Relaxed structures: CdBr2 on MoTe2

In the stack, the two sheets are strained by up to about 3% to share a cell.

The stack (Br6Cd3Mo4Te8), relaxed in r2SCAN+rVV10:
21
Lattice="6.9932 0 0 -3.4966 6.0563 0 0 0 24.4792" pbc="T T F"
Te -0.001 2.019 6.981
Te 3.497 2.019 6.981
Te -1.748 5.047 6.98
Te 1.748 5.046 6.98
Mo 3.5 0.002 8.795
Mo 6.991 0.001 8.794
Mo 1.748 3.024 8.797
Mo 5.243 3.029 8.796
Te -0.006 2.018 10.612
Te 3.498 2.019 10.617
Te 1.75 5.04 10.608
Te -1.746 5.054 10.603
Br 4.971 0.177 14.349
Br 1.48 2.19 14.345
Br -2.023 4.199 14.355
Cd 0.309 0.171 15.904
Cd 3.806 2.188 15.903
Cd 0.31 4.207 15.904
Br 2.641 0.17 17.454
Br -0.853 2.189 17.456
Br 2.641 4.209 17.455
